Relaxed surfaces of LiPt2Be2 (I4/mmm)

Miller indices refer to the conventional cell with roughly a = 4.0 Å, c = 8.7 Å. A slab's termination, or an adsorbate's site, needn't be the most stable one. Unless it was free, the lattice is the bulk crystal's, which may come from another functional.

A (001) slab (16 Be, 8 Li and 16 Pt atoms), relaxed in r2SCAN:
40
Lattice="5.6297 0 0 0 5.6297 0 0 0 31.7198" pbc="T T F"
Li 0 0 7.509
Be 2.815 0 8.323
Be 0 2.815 8.323
Pt 1.415 1.415 9.254
Pt 4.215 1.415 9.254
Pt 1.415 4.215 9.254
Pt 4.215 4.215 9.254
Be 0 0 10.256
Be 2.815 2.815 10.283
Li 2.815 0 11.491
Li 0 2.815 11.491
Be 2.815 2.815 12.641
Be 0 0 12.655
Pt 1.408 1.408 13.668
Pt 4.222 1.408 13.668
Pt 1.408 4.222 13.668
Pt 4.222 4.222 13.668
Be 2.815 0 14.653
Be 0 2.815 14.653
Li 0 0 15.864
Li 2.815 2.815 15.856
Be 2.815 0 17.067
Be 0 2.815 17.067
Pt 1.407 1.407 18.051
Pt 4.222 1.407 18.051
Pt 1.407 4.222 18.051
Pt 4.222 4.222 18.051
Be 0 0 19.079
Be 2.815 2.815 19.065
Li 2.815 0 20.229
Li 0 2.815 20.229
Be 0 0 21.436
Be 2.815 2.815 21.464
Pt 1.4 1.4 22.466
Pt 4.23 1.4 22.466
Pt 1.4 4.23 22.466
Pt 4.23 4.23 22.466
Be 2.815 0 23.397
Be 0 2.815 23.397
Li 2.815 2.815 24.211

A (001) slab (8 Be, 4 Li and 8 Pt atoms), relaxed in r2SCAN with the first 10 atoms held:
20
Lattice="3.9808 0 0 0 3.9808 0 0 0 30.515" pbc="T T F"
Li 1.99 1.99 11.485
Be 0 0 12.69
Pt 1.99 0 13.672
Pt 0 1.99 13.672
Be 1.99 1.99 14.655
Li 0 0 15.86
Be 1.99 1.99 17.065
Pt 1.99 0 18.047
Pt 0 1.99 18.047
Be 0 0 19.03
Li 0 0 7.511
Be 1.99 1.99 8.301
Pt 1.99 0 9.266
Pt 0 1.99 9.266
Be 0 0 10.308
Li 1.99 1.99 20.225
Be 0 0 21.473
Pt 1.99 0 22.431
Pt 0 1.99 22.431
Be 1.99 1.99 23.368

A (105) slab (28 Be, 14 Li and 28 Pt atoms), relaxed in r2SCAN:
70
Lattice="7.9616 0 0 -1.9904 10.8712 0 0 0 25.4341" pbc="T T F"
Li 0.007 0.489 7.627
Be 3.981 4.914 7.891
Be 0.003 5.06 7.903
Be 2.095 2.798 8.012
Be 5.87 2.796 8.012
Pt 0.002 2.865 8.744
Li 1.987 7.449 8.745
Li 5.977 7.448 8.727
Pt 1.975 4.873 8.776
Pt 5.989 4.872 8.771
Pt 3.983 2.95 9.115
Be 0.029 9.593 9.104
Be 3.957 9.589 9.098
Pt 2.014 0.93 9.305
Pt 5.954 0.927 9.3
Pt 5.973 9.859 9.905
Be 3.982 5.668 10.033
Pt 1.995 9.863 10.01
Be 0.004 5.719 10.075
Be 0.001 1.197 10.234
Be 3.987 1.137 10.351
Pt 0.002 8.006 10.65
Pt 3.983 7.989 10.628
Li 1.904 3.125 10.816
Li 6.067 3.135 10.795
Pt 1.995 6.16 11.235
Pt 5.972 6.171 11.219
Be 5.966 8.363 11.62
Be 2 8.331 11.656
Pt 3.987 4.402 12.044
Pt -0.001 4.429 12.111
Li 4.034 10.825 12.061
Li -0.05 10.851 12.065
Be 0.022 2.196 12.419
Be 3.953 2.215 12.406
Be 2.018 4.889 13.028
Be 5.949 4.908 13.015
Pt 5.972 2.675 13.323
Pt 1.985 2.702 13.39
Li 4.031 7.124 13.369
Li -0.053 7.151 13.373
Be 1.981 9.644 13.778
Be 5.976 9.613 13.814
Pt -0.001 0.933 14.215
Pt 3.976 0.944 14.199
Li -0.095 3.969 14.639
Li 4.067 3.979 14.619
Pt -0.003 9.986 14.806
Pt 3.978 9.969 14.784
Be 1.984 5.967 15.083
Be 5.97 5.907 15.2
Be 1.99 1.436 15.401
Be 5.967 1.385 15.359
Pt 1.986 8.112 15.424
Pt 5.969 8.116 15.53
Pt 0.017 6.177 16.134
Pt 3.957 6.174 16.129
Pt 1.989 4.154 16.319
Be 0.024 8.386 16.336
Be 3.952 8.383 16.33
Pt -0.017 2.232 16.663
Pt 3.996 2.231 16.659
Pt 5.969 4.239 16.69
Li 1.994 10.526 16.689
Li 5.965 10.527 16.707
Be 0.101 4.308 17.422
Be 3.876 4.306 17.422
Be 5.968 2.044 17.532
Be 1.991 2.19 17.543
Li 5.964 6.615 17.807
